Relaxed structures: P4/nmm NaMgAs(001) on Fm-3m HfO2(111)

3 cells of NaMgAs(001) on 5 of HfO2(111), with [110] along [1-21]; the film is strained by −0.1% and −3.8% in the plane and +1.3% along its normal. The learned potential PET-MAD placed the film on the substrate, for up to three pairs of terminations. DFT then relaxed up to 6 Å on each side of the interface, with the rest of the substrate held and the rest of the film rigid, and the same atoms of each slab alone.

The interface (18 As, 35 Hf, 18 Mg, 18 Na and 70 O atoms), relaxed in r2SCAN+rVV10:
159
Lattice="0 6.1702 0 -8.9059 -3.0851 0 0 0 56" pbc="T T F"
O -8.904 -1.029 7.619
O -5.342 -1.029 7.619
O -7.123 2.056 7.619
O -3.56 2.056 7.619
O -1.779 5.142 7.619
Hf -7.128 -0.006 8.417
Hf -3.565 -0.006 8.417
Hf -5.346 3.079 8.417
Hf -1.784 3.079 8.417
Hf -0.003 6.164 8.417
O -7.124 -2.058 9.15
O -8.905 1.027 9.15
O -5.343 1.027 9.15
O -1.78 1.027 9.15
O -3.561 4.112 9.15
O -7.125 -0.002 10.552
O -3.562 -0.002 10.552
O -5.343 3.083 10.552
O -1.781 3.083 10.552
O 0 6.168 10.552
Hf -7.131 -2.059 11.293
Hf -5.35 1.026 11.293
Hf -1.787 1.026 11.293
Hf -3.569 4.111 11.293
Hf -0.006 4.111 11.293
O -5.344 -1.03 12.021
O -7.125 2.055 12.021
O -3.563 2.055 12.021
O 0 2.055 12.021
O -1.782 5.14 12.021
O -7.125 -2.057 13.489
O -5.343 1.028 13.489
O -1.781 1.028 13.489
O -3.562 4.114 13.489
O 0 4.114 13.489
Hf -5.343 -1.028 14.216
Hf -7.125 2.057 14.216
Hf -3.562 2.057 14.216
Hf 0 2.057 14.216
Hf -1.781 5.142 14.216
O -7.125 0 14.943
O -3.562 0 14.943
O 0 0 14.943
O -5.343 3.085 14.943
O -1.781 3.085 14.943
O -5.343 -1.028 16.397
O -7.125 2.057 16.397
O -3.562 2.057 16.397
O 0 2.057 16.397
O -1.781 5.142 16.397
Hf -7.125 0 17.125
Hf -3.562 0 17.125
Hf 0 0 17.125
Hf -5.343 3.085 17.125
Hf -1.781 3.085 17.125
O -7.125 -2.057 17.852
O -5.343 1.028 17.852
O -1.781 1.028 17.852
O -3.562 4.114 17.852
O 0 4.114 17.852
O -7.125 0 19.306
O -3.562 0 19.306
O 0 0 19.306
O -5.343 3.085 19.306
O -1.781 3.085 19.306
Hf -7.125 -2.057 20.033
Hf -5.343 1.028 20.033
Hf -1.781 1.028 20.033
Hf -3.562 4.114 20.033
Hf 0 4.114 20.033
O -5.343 -1.028 20.76
O -7.125 2.057 20.76
O -3.562 2.057 20.76
O 0 2.057 20.76
O -1.781 5.142 20.76
O -7.124 -2.076 22.238
O -5.344 1.011 22.238
O -1.781 1.026 22.212
O -3.562 4.134 22.235
O 0.001 4.134 22.236
Hf -5.335 -1.029 22.946
Hf -7.132 2.056 22.945
Hf -3.539 2.056 22.97
Hf -0.023 2.056 22.969
Hf -1.782 5.142 22.979
O -7.146 -0.032 23.682
O -3.524 0.03 23.735
O -0.038 0.03 23.735
O -5.319 3.055 23.684
O -1.782 3.091 23.686
O -5.316 -1.032 25.049
O -7.149 2.051 25.046
O -3.5 2.096 25.149
O -0.061 2.099 25.146
O -1.782 5.083 25.176
Hf -7.114 -0.008 25.78
Hf -5.354 3.077 25.783
Hf -3.587 -0.006 25.881
Hf -8.881 3.077 25.877
Hf -1.78 3.085 25.903
O -7.099 -2.057 26.517
O -5.372 1.029 26.522
O -1.777 0.99 26.706
O -8.782 1.061 26.7
O -3.683 4.145 26.703
Na -7.868 0.997 29.007
Na -4.542 4.075 29.01
Na -1.756 0.911 29.059
As -7.711 -2.209 29.974
As -4.696 0.875 29.974
As -1.752 3.95 30.019
Mg -6.205 -0.664 31.547
Mg -6.202 2.421 31.547
Mg -3.239 -0.662 31.612
Mg -3.239 2.411 31.607
Mg -0.263 2.411 31.605
Mg -0.263 5.508 31.612
As -7.67 0.872 33.156
As -1.75 0.871 33.188
As -4.737 3.957 33.157
Na -7.688 -2.213 34.21
Na -4.72 0.872 34.21
Na -1.751 3.957 34.21
Na -7.688 0.874 36.143
Na -1.75 0.874 36.143
Na -4.719 3.959 36.143
As -7.686 -2.212 37.189
As -4.718 0.873 37.189
As -1.749 3.958 37.189
Mg -6.204 -0.668 38.765
Mg -3.234 -0.669 38.766
Mg -6.203 2.416 38.766
Mg -3.235 2.417 38.765
Mg -0.266 2.416 38.766
Mg -0.266 5.502 38.765
As -7.688 0.873 40.341
As -1.75 0.873 40.341
As -4.719 3.958 40.341
Na -7.688 -2.213 41.387
Na -4.72 0.872 41.387
Na -1.751 3.957 41.387
Na -7.688 0.874 43.319
Na -1.75 0.874 43.319
Na -4.719 3.959 43.319
As -7.691 -2.21 44.323
As -4.722 0.875 44.323
As -1.754 3.961 44.323
Mg -6.208 -0.667 45.888
Mg -3.239 -0.666 45.887
Mg -6.208 2.419 45.887
Mg -3.24 2.418 45.888
Mg -0.27 2.419 45.887
Mg -0.271 5.503 45.888
As -7.692 0.875 47.477
As -1.754 0.875 47.477
As -4.723 3.96 47.477
Na -7.692 -2.206 48.408
Na -4.723 0.879 48.408
Na -1.755 3.964 48.408

The strained slab of P4/nmm NaMgAs(001) alone (18 As, 18 Mg and 18 Na atoms), relaxed in r2SCAN+rVV10:
54
Lattice="0 6.1702 0 -8.9059 -3.0851 0 0 0 33.6" pbc="T T F"
Na -7.682 0.864 7.095
Na -1.745 0.864 7.095
Na -4.714 3.949 7.095
As -7.682 -2.224 8.039
As -4.713 0.862 8.039
As -1.745 3.947 8.039
Mg -6.198 -0.681 9.637
Mg -3.229 -0.681 9.637
Mg -6.198 2.404 9.637
Mg -3.229 2.404 9.637
Mg -0.26 2.404 9.637
Mg -0.26 5.489 9.637
As -7.682 0.861 11.209
As -1.745 0.861 11.209
As -4.713 3.946 11.209
Na -7.681 -2.226 12.243
Na -4.712 0.859 12.243
Na -1.744 3.944 12.243
Na -7.681 0.861 14.176
Na -1.743 0.861 14.176
Na -4.712 3.946 14.176
As -7.679 -2.225 15.222
As -4.711 0.86 15.222
As -1.742 3.945 15.222
Mg -6.197 -0.681 16.799
Mg -3.227 -0.682 16.799
Mg -6.196 2.403 16.799
Mg -3.228 2.404 16.799
Mg -0.259 2.403 16.799
Mg -0.259 5.489 16.799
As -7.681 0.86 18.374
As -1.743 0.86 18.374
As -4.712 3.945 18.374
Na -7.681 -2.226 19.42
Na -4.712 0.859 19.42
Na -1.744 3.944 19.42
Na -7.681 0.861 21.352
Na -1.743 0.861 21.352
Na -4.712 3.946 21.352
As -7.684 -2.223 22.356
As -4.715 0.862 22.356
As -1.746 3.948 22.356
Mg -6.201 -0.68 23.921
Mg -3.232 -0.68 23.92
Mg -6.2 2.406 23.92
Mg -3.233 2.405 23.921
Mg -0.263 2.406 23.92
Mg -0.264 5.49 23.921
As -7.685 0.862 25.51
As -1.747 0.862 25.51
As -4.716 3.947 25.51
Na -7.685 -2.22 26.441
Na -4.716 0.866 26.441
Na -1.748 3.951 26.441
